Relaxed point defects in NiSb23O37H5 (P1)

Each is one defect in a periodic cell, named by the atoms that it adds and removes. Nearby atoms may have rearranged, and its site needn't be the most stable one. Unless it was free, the lattice is the bulk crystal's, which may come from another functional.

Ni in place of one H atom (H9Ni3O74Sb46, charge -1), loosely relaxed in r2SCAN+rVV10:
132
Lattice="-7.7461 -11.082 -0.0222 3.8555 -5.5059 11.7497 -7.7733 11.1014 0.0639" pbc="T T T"
Sb -5.713 -4.224 0.065
O -3.909 -0.871 0.132
H -11.046 -1.351 0.531
H -3.119 -1.297 0.536
H -12.996 -1.973 0.874
O -2.462 -2.902 1.302
O -13.185 -2.833 1.305
O -10.441 -2.751 1.254
O -14.15 -0.077 1.401
O -1.515 -0.019 1.361
Ni -5.554 -1.215 1.501
O -8.947 0.006 1.458
H -11.298 -3.064 1.613
H -3.377 -3.075 1.631
O -5.286 -3.049 1.582
Sb -0.116 -1.371 1.727
O -5.837 0.569 1.654
Sb -7.856 -1.567 1.949
Sb -7.757 -6.961 2.085
Sb -3.865 -6.937 2.18
Sb -7.815 4.166 2.156
Sb -3.94 4.342 2.152
O -9.231 -8.246 2.408
H -12.789 -0.672 2.374
O -6.32 -8.28 2.455
O -5.319 -5.614 2.457
O -2.396 -5.636 2.497
O -10.209 -5.45 2.485
O -9.202 2.778 2.48
O -6.269 2.989 2.5
O -5.382 5.664 2.501
H -2.611 -0.782 2.68
H -11.944 -1.794 3.112
O -12.252 -0.869 3.168
H -3.123 -2.022 3.504
O -2.521 -1.248 3.536
Sb -5.614 -4.161 3.792
Sb -5.881 1.483 3.759
O -7.826 -6.135 3.898
O -3.752 -3.539 3.893
O -11.619 -3.434 3.935
O -7.698 0.671 3.924
Sb -9.53 1.441 3.929
O -7.812 -10.292 3.964
Sb -5.967 -9.517 3.997
O -3.89 -7.627 4.041
Sb -1.949 -4.394 3.98
Sb -9.803 -4.256 4.024
Sb -1.883 1.624 3.971
O -3.86 3.561 3.987
O -7.839 4.928 4
Sb -5.709 6.907 4.019
O -6.277 2.802 5.348
O -9.228 -8.18 5.412
O -6.334 -8.161 5.404
O -5.334 -5.466 5.374
O -9.181 2.732 5.4
O -2.42 -5.575 5.506
O -10.236 -5.524 5.507
O -5.373 5.59 5.479
Sb -7.785 -6.86 5.752
Sb -3.958 -6.793 5.84
Sb -7.742 4.031 5.809
Sb -3.965 4.243 5.829
Sb -0.078 -1.063 5.937
Sb -11.636 -1.375 6.043
Sb -7.763 -1.185 6.02
Sb -3.964 -1.307 6.051
O -2.458 -2.612 6.318
O -6.335 -10.866 6.352
O -13.122 -2.678 6.36
O -10.186 -2.709 6.388
O -5.403 -2.663 6.368
O -9.27 0.097 6.379
O -1.573 0.198 6.371
O -6.319 0.103 6.454
Sb -1.891 -9.697 7.743
Sb -2.08 -3.916 7.745
O -3.882 -11.744 7.823
Sb -5.955 -9.589 7.822
O -7.808 -8.823 7.81
Ni -3.887 -8.234 7.846
O -3.888 -4.71 7.812
Sb -5.728 -3.991 7.804
Sb 2.008 -3.957 7.802
O -7.802 -1.967 7.842
O -0.05 -1.878 7.761
Sb -5.974 1.44 7.847
Sb -1.91 1.491 7.827
O -11.693 -4.715 7.909
Sb -9.853 -3.984 7.868
O -3.937 -0.61 7.903
O -7.826 2.194 7.852
Ni -3.959 2.864 7.863
O -6.302 -10.929 9.238
O -5.394 -13.766 9.28
O -5.417 -2.717 9.311
O -2.453 -2.674 9.262
O -9.284 0.12 9.268
O -6.345 0.153 9.324
O -1.505 0.19 9.273
O -10.184 -2.696 9.362
Sb -3.887 -12.502 9.64
Sb -0.04 -1.146 9.593
Sb -3.951 -1.44 9.699
Sb -7.82 -1.174 9.658
Sb -7.812 -6.971 9.852
Sb -3.995 4.29 9.87
Sb -0.185 -7.016 9.965
Sb -3.857 -6.931 9.988
O -9.281 -8.258 10.238
O -6.377 -8.304 10.165
O 2.332 -5.515 10.21
O -5.278 -5.581 10.275
O -10.24 -5.549 10.262
O -6.446 2.815 10.276
O -1.596 -8.329 10.403
O -2.408 -5.658 10.516
Sb -5.969 -9.584 11.634
Sb -5.977 1.434 11.61
Sb -1.903 1.407 11.597
O -3.897 -14.517 11.674
O -0.011 -10.493 11.688
O -7.817 -10.422 11.679
O -7.757 -6.256 11.727
Sb 2.025 -4.191 11.685
Sb -2.003 -4.034 11.662
O -3.855 -3.345 11.696
O -4.045 3.466 11.677
O -4.145 -7.845 11.755
Sb -9.878 -4.259 11.752
Sb -5.61 -4.288 11.765

Ni in place of one H atom (H9Ni3O74Sb46, charge -3), loosely relaxed in r2SCAN+rVV10:
132
Lattice="-7.7461 -11.082 -0.0222 3.8555 -5.5059 11.7497 -7.7733 11.1014 0.0639" pbc="T T T"
O -11.687 -0.818 0.031
Sb -5.787 -4.205 0.118
O -3.879 -0.831 0.087
Sb -9.705 -4.199 0.155
H -3.218 -1.435 0.519
H -10.926 -1.057 0.609
H -12.831 -1.992 0.807
O -7.999 -3.267 0.955
O -2.567 -2.841 1.237
O -9.086 -0.236 1.161
O -13.196 -2.788 1.271
O -14.109 -0.021 1.423
O -1.454 -0.039 1.378
H -3.505 -3.041 1.534
Ni -5.659 -1.253 1.468
H -11.456 -3.151 1.61
O -10.487 -3.007 1.553
O -5.206 -3.048 1.606
O -5.95 0.531 1.566
Sb -0.017 -1.373 1.691
Sb -7.779 -6.976 2.06
Sb -3.861 -6.899 2.133
Sb -7.945 -1.598 2.103
Sb -7.83 4.181 2.147
Sb -3.998 4.316 2.142
H -12.639 -0.629 2.304
O -9.236 -8.275 2.413
O -6.328 -8.284 2.427
O -5.334 -5.6 2.436
O -2.41 -5.585 2.49
O -10.227 -5.544 2.523
O -9.219 2.806 2.475
O -6.28 3.003 2.486
O -5.401 5.666 2.538
H -2.479 -0.814 2.613
O -12.007 -0.806 3.028
H -11.858 -1.77 3.056
H -3.164 -1.968 3.452
O -2.537 -1.221 3.507
Sb -5.925 1.484 3.731
Sb -5.645 -4.161 3.783
O -7.805 -6.126 3.861
Sb -9.859 -4.21 3.945
O -7.753 0.735 3.861
Sb -9.581 1.496 3.945
O -7.822 -10.299 3.951
Sb -5.98 -9.528 3.962
O -3.88 -7.623 3.98
Sb -1.991 -4.348 3.99
O -3.795 -3.514 3.953
O -11.691 -3.433 4.015
Sb -1.888 1.621 3.998
O -3.894 3.54 3.994
O -7.822 4.941 3.991
Sb -5.758 6.867 4.073
O -5.356 -5.504 5.325
O -6.307 2.774 5.336
O -6.351 -8.177 5.369
O -9.217 -8.14 5.404
O -9.205 2.782 5.4
O -2.421 -5.577 5.475
O -10.236 -5.487 5.472
O -5.384 5.55 5.512
Sb -7.749 -6.825 5.714
Sb -3.952 -6.809 5.812
Sb -7.732 4.042 5.805
Sb -3.91 4.249 5.825
Sb -11.667 -1.388 6.021
Sb -7.777 -1.182 6.036
Sb -0.105 -1.074 5.972
Sb -3.989 -1.339 6.059
O -6.319 -10.887 6.307
O -2.433 -2.578 6.346
O -9.281 0.127 6.338
O -13.143 -2.694 6.377
O -10.194 -2.685 6.389
O -5.434 -2.657 6.412
O -1.534 0.254 6.393
O -6.336 0.122 6.451
Sb -1.927 -9.65 7.704
O -3.877 -4.645 7.728
O -3.908 -11.747 7.796
Sb -5.865 -9.612 7.767
Ni -3.881 -8.167 7.849
Sb 2.003 -3.961 7.835
Sb -2.072 -3.908 7.794
O -0.044 -1.864 7.796
Sb -5.989 1.471 7.837
O -7.839 2.216 7.812
O -7.726 -8.824 7.859
O -11.686 -4.7 7.904
Sb -9.846 -3.955 7.867
Sb -5.717 -4.014 7.881
O -7.846 -1.934 7.863
O -3.95 -0.588 7.893
Sb -1.848 1.536 7.869
Ni -3.936 2.877 7.854
O -6.255 -10.932 9.181
O -9.323 0.153 9.222
O -5.398 -13.752 9.288
O -5.423 -2.667 9.328
O -2.454 -2.632 9.277
O -6.364 0.184 9.314
O -1.5 0.19 9.283
O -10.211 -2.681 9.359
Sb -3.907 -12.465 9.63
Sb 0.009 -1.097 9.63
Sb -3.949 -1.399 9.692
Sb -7.862 -1.11 9.672
Sb -3.972 4.322 9.841
Sb -7.639 -7.08 9.913
Sb -0.214 -6.996 9.93
O -5.341 -5.421 10.018
Sb -3.833 -6.929 10.102
O -9.198 -8.306 10.218
O 2.353 -5.488 10.185
O -2.235 -5.449 10.213
O -6.441 2.821 10.227
O -10.228 -5.522 10.251
O -6.218 -8.312 10.478
O -1.566 -8.326 10.459
Sb -5.612 -4.291 11.644
Sb -1.968 -4.019 11.595
Sb -1.916 1.39 11.593
Sb -6.019 1.454 11.594
O -4.016 3.509 11.645
O -3.91 -14.522 11.676
O -7.898 -10.51 11.747
O -0.03 -10.499 11.669
Sb -9.875 -4.227 11.728
Sb 2.019 -4.231 11.713
O -3.846 -3.377 11.662

Ni in place of one H atom (H9Ni3O74Sb46, charge +2, atomic moments summing to 1 μB), loosely relaxed in r2SCAN+rVV10:
132
Lattice="-7.7461 -11.082 -0.0222 3.8555 -5.5059 11.7497 -7.7733 11.1014 0.0639" pbc="T T T"
Ni -2.081 -1.366 0.029
O -11.661 -0.746 0.034
H -10.87 -0.997 0.56
H -4.972 -1.973 0.851
H -12.817 -1.935 0.913
O -2.403 -2.899 1.301
O -5.174 -2.818 1.318
O -1.507 0.011 1.267
O -10.156 -2.844 1.448
O -13.123 -2.747 1.381
O -6.291 -0.097 1.445
O -9.222 0.014 1.374
H -3.36 -2.924 1.547
O -13.978 0.104 1.484
H -11.085 -2.953 1.735
Sb -7.839 -1.292 1.815
Sb 0.055 -1.024 2.03
Sb -7.772 -6.936 2.135
Sb -3.917 -6.841 2.164
Sb -7.758 4.097 2.157
Sb -3.921 4.261 2.204
H -12.41 -0.615 2.333
O -9.22 -8.305 2.382
H -4.778 -0.698 2.365
O -6.288 -8.221 2.47
O -10.173 -5.564 2.549
O -2.42 -5.564 2.466
O -5.344 -5.48 2.481
O -9.213 2.779 2.458
O -6.284 2.816 2.519
O -5.355 5.603 2.53
O -4.13 -0.87 3.074
O -11.879 -0.847 3.114
H -11.85 -1.821 3.169
H -4.044 -1.839 3.152
O -7.772 -10.431 3.678
Sb -5.909 -9.527 3.927
Sb -2.013 -4.3 3.943
O -3.822 -3.495 3.942
Sb -9.594 1.497 3.945
Sb -1.881 1.518 3.901
O -3.918 -7.607 4.009
O -7.78 -6.172 3.966
Sb -9.796 -4.283 4.024
Sb -5.652 -4.236 4.019
O -11.618 -3.486 3.978
O -7.76 0.699 3.961
Sb -5.936 1.526 4.007
O -3.901 3.474 4.047
O -7.764 4.902 3.981
Sb -5.698 6.833 4.058
O -9.207 -8.313 5.351
O -6.379 -8.314 5.41
O -9.237 2.809 5.406
O -10.176 -5.562 5.523
O -5.311 -5.552 5.479
O -2.388 -5.561 5.453
O -6.335 2.805 5.492
O -5.332 5.547 5.54
Sb -7.797 -6.986 5.787
Sb -3.848 -6.846 5.835
Sb -7.807 4.112 5.818
Sb -3.896 4.227 5.874
Sb -7.75 -1.154 6.036
Sb -11.622 -1.417 6.075
Sb -3.846 -1.38 6.069
Sb -0.009 -1.22 6.068
O -6.295 -10.972 6.358
O -13.092 -2.726 6.449
O -10.151 -2.729 6.418
O -5.305 -2.715 6.376
O -2.338 -2.678 6.379
O -9.251 0.106 6.424
O -1.469 0.107 6.405
O -6.271 0.128 6.458
O -3.864 -11.778 7.848
Sb -5.943 -9.664 7.792
Sb -1.888 -9.721 7.811
Ni -3.904 -8.279 7.833
Sb -1.999 -3.992 7.819
Sb -1.878 1.383 7.849
Sb -5.96 1.474 7.846
O -7.792 -8.894 7.868
O -3.824 -4.747 7.867
Sb -9.768 -3.987 7.886
Sb -5.659 -4.002 7.852
Sb 2.081 -4.016 7.874
O 0.037 -1.978 7.888
O -7.722 -1.938 7.857
O -3.839 -0.668 7.928
O -7.818 2.185 7.911
Ni -3.896 2.842 7.91
O -11.603 -4.776 8.007
O -6.274 -10.942 9.276
O -5.311 -2.717 9.349
O -9.296 0.067 9.325
O -1.486 0.132 9.338
O -5.276 -13.86 9.403
O -10.092 -2.705 9.396
O -2.316 -2.747 9.351
O -6.36 0.261 9.404
Sb -3.794 -12.496 9.669
Sb -3.798 -1.477 9.733
Sb -7.776 -1.188 9.674
Sb 0.005 -1.155 9.691
Sb -0.356 -6.964 9.788
Sb -7.788 -6.986 9.905
Sb -3.952 -6.917 9.894
Sb -3.791 4.356 9.871
O -1.597 -8.416 10.238
O -5.309 -5.53 10.242
O -9.323 -8.211 10.34
O -6.317 -8.248 10.303
O -2.335 -5.735 10.295
O -10.084 -5.493 10.324
O 2.427 -5.515 10.315
O -6.448 2.937 10.494
O 0.021 -6.299 11.63
Sb 2.129 -3.965 11.619
Sb -6.023 1.279 11.598
O -3.764 -14.433 11.715
O -0.067 -10.532 11.705
O -7.767 -10.366 11.74
Sb -1.88 -9.688 11.736
Sb -5.918 -9.609 11.69
O -3.956 -7.675 11.735
Sb -5.614 -4.162 11.687
O -3.767 -3.478 11.687
Sb -1.857 1.449 11.74
Sb -1.988 -4.345 11.753
Sb -9.727 -4.143 11.758
O -4.159 3.722 11.805

Ni in place of one H atom (H9Ni3O74Sb46, charge -2, atomic moments summing to 0.6 μB), loosely relaxed in r2SCAN+rVV10:
132
Lattice="-7.7461 -11.082 -0.0222 3.8555 -5.5059 11.7497 -7.7733 11.1014 0.0639" pbc="T T T"
Sb -9.698 -4.158 0.074
Sb -5.826 -4.198 0.102
O -3.869 -0.858 0.122
H -3.219 -1.489 0.563
H -10.922 -1.159 0.586
O -7.955 -3.063 0.68
H -12.832 -1.983 0.822
O -8.985 -0.228 1.141
O -2.593 -2.839 1.239
O -13.184 -2.781 1.284
O -14.083 -0.021 1.426
O -1.428 -0.047 1.394
O -10.439 -2.957 1.482
Ni -5.626 -1.253 1.499
H -11.391 -3.147 1.616
O -5.238 -3.066 1.617
H -3.513 -3.062 1.562
O -5.922 0.53 1.599
Sb 0.015 -1.377 1.698
Sb -7.786 -6.98 2.072
Sb -3.873 -6.9 2.141
Sb -7.92 -1.606 2.098
Sb -7.829 4.177 2.142
Sb -3.98 4.323 2.146
H -12.581 -0.607 2.298
O -9.242 -8.281 2.415
O -6.33 -8.284 2.435
O -5.345 -5.608 2.452
O -2.422 -5.578 2.477
O -10.222 -5.525 2.525
O -9.222 2.802 2.474
O -6.28 2.998 2.477
O -5.395 5.667 2.524
H -2.41 -0.805 2.62
O -11.929 -0.79 3.002
H -11.829 -1.758 3.056
H -3.124 -1.949 3.456
O -2.474 -1.222 3.512
Sb -5.925 1.492 3.742
Sb -5.636 -4.146 3.771
O -7.822 -6.14 3.877
O -3.786 -3.503 3.937
O -7.753 0.726 3.865
O -7.823 -10.302 3.964
Sb -5.985 -9.529 3.967
O -3.88 -7.61 3.999
Sb -1.984 -4.345 3.975
Sb -9.847 -4.234 3.981
O -11.673 -3.431 3.994
Sb -9.577 1.5 3.951
Sb -1.893 1.614 3.999
O -3.893 3.543 3.994
O -7.837 4.936 3.987
Sb -5.745 6.876 4.057
O -5.357 -5.471 5.346
O -6.312 2.787 5.336
O -9.223 -8.158 5.415
O -6.339 -8.178 5.383
O -9.209 2.778 5.418
O -2.424 -5.553 5.48
O -10.241 -5.501 5.497
O -5.386 5.555 5.501
Sb -7.762 -6.845 5.727
Sb -3.958 -6.776 5.807
Sb -7.736 4.053 5.802
Sb -3.93 4.241 5.83
Sb -11.679 -1.399 6.03
Sb -3.977 -1.303 6.046
Sb -7.777 -1.178 6.04
Sb -0.113 -1.078 5.967
O -6.331 -10.891 6.321
O -2.444 -2.571 6.331
O -9.288 0.127 6.341
O -13.154 -2.705 6.377
O -10.202 -2.691 6.395
O -5.423 -2.631 6.386
O -1.552 0.238 6.394
O -6.338 0.127 6.453
Sb -1.905 -9.662 7.707
O -3.92 -11.742 7.8
Sb -5.909 -9.63 7.785
Ni -3.892 -8.201 7.802
O -3.886 -4.658 7.753
Sb -5.727 -3.973 7.836
Sb 1.997 -3.97 7.839
Sb -2.08 -3.884 7.771
O -0.068 -1.874 7.791
Sb -5.985 1.463 7.85
O -7.836 2.215 7.832
O -7.754 -8.837 7.861
O -11.696 -4.713 7.917
Sb -9.861 -3.962 7.875
O -7.835 -1.939 7.865
O -3.952 -0.581 7.891
Sb -1.876 1.516 7.872
Ni -3.946 2.87 7.864
O -6.283 -10.948 9.196
O -9.317 0.151 9.227
O -5.418 -13.757 9.288
O -5.421 -2.681 9.327
O -2.465 -2.639 9.274
O -6.356 0.171 9.323
O -1.517 0.179 9.288
O -10.218 -2.682 9.364
Sb -3.923 -12.479 9.628
Sb -0.02 -1.119 9.629
Sb -3.956 -1.398 9.69
Sb -7.861 -1.12 9.679
Sb -7.687 -7.071 9.895
Sb -3.966 4.311 9.854
Sb -0.202 -7.004 9.965
Sb -3.865 -6.88 9.959
O -5.327 -5.458 10.06
O -9.218 -8.305 10.225
O 2.351 -5.51 10.2
O -6.462 2.801 10.243
O -10.222 -5.532 10.261
O -2.36 -5.509 10.317
O -6.223 -8.298 10.382
O -1.624 -8.289 10.468
Sb -1.999 -4.022 11.633
Sb -6.033 1.432 11.612
Sb -1.895 1.393 11.614
O -3.92 -14.532 11.679
O -7.857 -10.471 11.725
O -0.057 -10.49 11.662
Sb -5.611 -4.299 11.677
Sb 2.013 -4.253 11.728
Sb -9.881 -4.22 11.731
O -3.862 -3.35 11.689
O -4.01 3.498 11.656
O -7.79 -6.321 11.763

Sb in place of one Ni atom (H10NiO74Sb47, charge -1, atomic moments summing to 1.2 μB), loosely relaxed in r2SCAN+rVV10:
132
Lattice="-7.7461 -11.082 -0.0222 3.8555 -5.5059 11.7497 -7.7733 11.1014 0.0639" pbc="T T T"
O -3.895 -4.873 -0.003
O -7.831 -2.062 0.018
O -4.152 -0.724 0.09
Sb -5.906 1.221 0.054
Sb -1.857 1.629 0.142
Sb -9.885 7.161 0.084
O -8.123 9.283 0.114
H -10.957 -0.986 0.614
H -3.322 -0.886 0.589
H -12.899 -2.186 0.846
H -5.203 -1.977 0.968
O -12.997 -3.039 1.321
O -10.096 -2.87 1.407
O -5.382 -2.837 1.413
O -9.332 0.067 1.38
O -2.562 -2.692 1.526
O -14.177 0.049 1.512
O -6.405 -0.011 1.515
H -11.036 -3.051 1.624
O -1.637 0.27 1.571
H -3.498 -2.86 1.766
Sb -7.936 -1.223 1.85
Sb -0.247 -1.099 1.881
Sb -3.902 -6.788 2.132
Sb -7.772 4.139 2.121
Sb -7.725 -6.889 2.165
Sb -3.797 4.244 2.204
H -12.749 -0.706 2.315
H -4.975 -0.677 2.425
O -9.255 2.842 2.417
O -9.175 -8.211 2.51
O -6.266 -8.199 2.452
O -5.355 -5.473 2.508
O -2.443 -5.507 2.508
O -6.325 2.838 2.48
O -5.25 5.57 2.52
O -10.076 -5.555 2.565
H -11.925 -1.854 3.021
O -12.115 -0.897 3.036
O -4.336 -0.844 3.146
H -4.203 -1.809 3.199
O -7.72 -10.341 3.88
Sb -5.889 -9.534 3.885
O -11.538 -3.453 3.926
O -7.807 0.745 3.904
Sb -9.628 1.549 3.893
O -7.774 4.942 3.942
O -3.875 -7.587 3.966
O -7.707 -6.137 4.01
Sb -9.722 -4.249 4.014
Sb -5.688 -4.238 4.039
Sb -2.036 -4.245 3.982
O -3.864 -3.466 3.983
Sb -1.808 1.52 3.96
Sb -5.974 1.55 3.971
O -3.86 3.501 4.045
Sb -5.629 6.886 3.953
O -9.151 -8.283 5.422
O -6.25 -8.263 5.374
O -2.395 -5.566 5.446
O -9.247 2.846 5.352
O -6.361 2.852 5.43
O -5.297 -5.553 5.482
O -10.122 -5.502 5.504
O -5.326 5.615 5.453
Sb -7.701 -7 5.819
Sb -3.85 -6.869 5.805
Sb -7.822 4.151 5.777
Sb 0.208 -1.282 5.919
Sb -3.879 4.317 5.852
Sb -3.755 -1.488 6.041
Sb -11.512 -1.4 5.983
Sb -7.752 -1.202 6.023
O -6.113 -11.01 6.286
O -2.301 -2.841 6.328
O -13.022 -2.677 6.304
O -1.3 -0.063 6.32
O -10.066 -2.732 6.369
O -5.295 -2.737 6.374
O -9.23 0.102 6.398
O -6.305 0.114 6.356
O 0.221 -2.1 7.736
O -3.743 -11.748 7.764
Sb -5.741 -9.727 7.75
Sb -1.93 -9.74 7.784
O -7.559 -8.963 7.799
Ni -3.839 -8.236 7.825
O -11.617 -4.691 7.844
Sb -1.976 -4.123 7.807
Sb 2.068 -3.942 7.757
O -7.744 -1.988 7.844
Sb -1.62 1.239 7.787
Sb -6.084 1.484 7.786
O -3.838 -4.786 7.873
Sb -9.77 -4.006 7.87
Sb -5.66 -4.002 7.865
O -3.714 -0.816 7.885
O -7.93 2.235 7.86
O -5.28 -13.724 9.2
O -6.038 -11.024 9.217
O -1.156 -0.057 9.223
O -6.413 0.169 9.244
O -2.217 -2.853 9.313
O -10.104 -2.711 9.348
O -9.299 0.098 9.33
O -5.278 -2.725 9.352
Sb -3.777 -12.477 9.609
Sb 0.299 -1.337 9.584
Sb -3.677 -1.551 9.726
Sb -7.774 -1.177 9.657
Sb -3.78 1.598 9.822
Sb -7.723 -7.093 9.926
Sb -3.927 -6.868 9.904
Sb -0.239 -6.904 9.935
Sb -4.3 4.529 9.987
O -5.36 -5.526 10.231
O -8.975 -8.53 10.343
O -1.625 -8.285 10.318
O -6.141 -8.246 10.269
O -2.433 -5.605 10.332
O -10.326 -5.545 10.34
O 2.048 -5.221 10.448
O -6.536 2.965 10.424
Sb -5.696 -4.14 11.646
O -3.858 -14.402 11.719
O -7.381 -10.564 11.718
Sb -1.887 -9.676 11.704
Sb -5.665 -9.581 11.659
O -3.857 -3.453 11.721
Sb -1.562 1.072 11.701
O -7.863 -6.309 11.774
Sb -9.872 -4.248 11.76

Sb in place of one Ni atom (H10NiO74Sb47, charge +2, atomic moments summing to 0.6 μB), loosely relaxed in r2SCAN+rVV10:
132
Lattice="-7.7461 -11.082 -0.0222 3.8555 -5.5059 11.7497 -7.7733 11.1014 0.0639" pbc="T T T"
O -3.791 -4.878 0.016
O -3.998 -0.711 0.023
Sb -5.758 1.032 0.061
Sb -13.657 1.333 0.083
Sb -9.798 7.141 0.229
O -7.877 9.072 0.171
H -10.936 -1.191 0.585
H -3.212 -0.831 0.605
H -12.934 -1.95 0.923
H -5.156 -1.962 0.966
O -12.979 -2.831 1.351
O -10.182 -2.79 1.387
O -5.277 -2.827 1.416
O -9.209 0.017 1.435
O -1.543 0.157 1.409
O -14.092 0.04 1.522
H -11.121 -2.929 1.65
O -2.516 -2.717 1.614
O -6.325 -0.116 1.553
H -3.488 -2.808 1.766
Sb -7.877 -1.343 1.854
Sb -0.14 -1.125 1.91
Sb -7.76 -6.918 2.096
Sb -3.904 -6.772 2.096
Sb -7.839 4.155 2.106
Sb -3.879 4.303 2.142
O -6.285 -8.212 2.411
H -12.619 -0.628 2.389
O -9.298 2.833 2.355
O -6.387 2.857 2.436
O -5.342 5.643 2.44
O -9.229 -8.204 2.466
O -10.151 -5.488 2.47
O -2.417 -5.488 2.471
O -5.334 -5.432 2.462
H -4.857 -0.742 2.561
H -11.856 -1.786 3.136
O -11.958 -0.817 3.083
O -4.189 -0.878 3.259
H -4.089 -1.847 3.362
O -7.846 0.708 3.849
Sb -9.666 1.522 3.82
Sb -6.032 1.51 3.836
O -7.755 -10.313 3.857
Sb -5.918 -9.502 3.897
O -3.931 -7.557 3.927
O -7.726 -6.126 3.932
Sb -9.76 -4.205 3.938
O -11.589 -3.428 3.935
Sb -1.841 1.554 3.935
O -7.8 4.974 3.905
Sb -5.682 6.911 3.944
Sb -5.699 -4.242 4.01
Sb -2.053 -4.217 3.958
O -3.874 -3.468 4.02
O -3.924 3.566 3.989
O -9.351 2.865 5.267
O -9.176 -8.277 5.44
O -6.275 -8.197 5.355
O -2.392 -5.58 5.425
O -10.113 -5.474 5.429
O -6.544 2.766 5.408
O -5.357 5.636 5.431
O -5.292 -5.513 5.498
Sb -8.016 4.225 5.717
Sb -7.736 -6.927 5.764
Sb -3.887 -6.894 5.772
Sb -3.871 4.376 5.8
Sb -11.558 -1.391 6.049
Sb -7.806 -1.217 6.01
Sb 0.139 -1.217 6.007
Sb -3.815 -1.385 6.226
O -6.335 0.145 6.232
O -6.17 -10.959 6.352
O -13.048 -2.66 6.421
O -10.072 -2.69 6.424
O -2.361 -2.722 6.439
O -9.239 0.118 6.379
O -1.356 0.053 6.381
O -5.291 -2.685 6.465
Sb -6.242 1.791 7.288
Sb -1.623 1.445 7.747
O -3.719 -11.717 7.844
Sb -2.007 -9.804 7.798
Sb -5.781 -9.692 7.816
O -7.574 -8.842 7.812
Ni -3.856 -8.24 7.829
Sb -5.634 -4.07 7.84
Sb -1.951 -4.123 7.769
Sb 2.112 -3.987 7.832
O 0.105 -2.001 7.826
O -8.053 2.318 7.786
O -11.585 -4.765 7.863
O -3.799 -4.786 7.916
Sb -9.757 -3.993 7.898
O -7.689 -1.933 7.85
O -3.812 -0.916 8.227
O -6.311 0.304 9.024
O -5.253 -13.787 9.291
O -6.155 -10.979 9.264
O -9.177 0.129 9.338
O -1.332 0.153 9.262
Sb -4.339 0.721 9.31
O -2.116 -2.985 9.407
O -5.321 -2.871 9.443
O -10.066 -2.703 9.387
Sb 0.093 -1.186 9.637
Sb -7.653 -1.112 9.633
Sb -3.774 -12.519 9.679
Sb -7.746 -7.011 9.891
Sb -0.047 -7.033 9.902
Sb -3.859 -6.933 9.913
Sb -3.666 -2.064 10.147
Sb -3.941 4.34 10.078
O -5.328 -5.638 10.225
O -9.234 -8.281 10.28
O -6.286 -8.293 10.272
O -1.477 -8.326 10.335
O -2.336 -5.715 10.321
O 2.393 -5.417 10.295
O -10.173 -5.492 10.394
O -6.319 2.869 10.462
O -3.814 -3.637 11.586
O -3.813 -14.396 11.714
O -7.687 -10.428 11.724
Sb -1.802 -9.688 11.73
Sb -5.869 -9.612 11.686
Sb -5.762 -4.329 11.669
Sb 2.094 -4.028 11.691
Sb -1.772 1.4 11.691
O -3.933 -7.668 11.759
O -7.712 -6.227 11.752
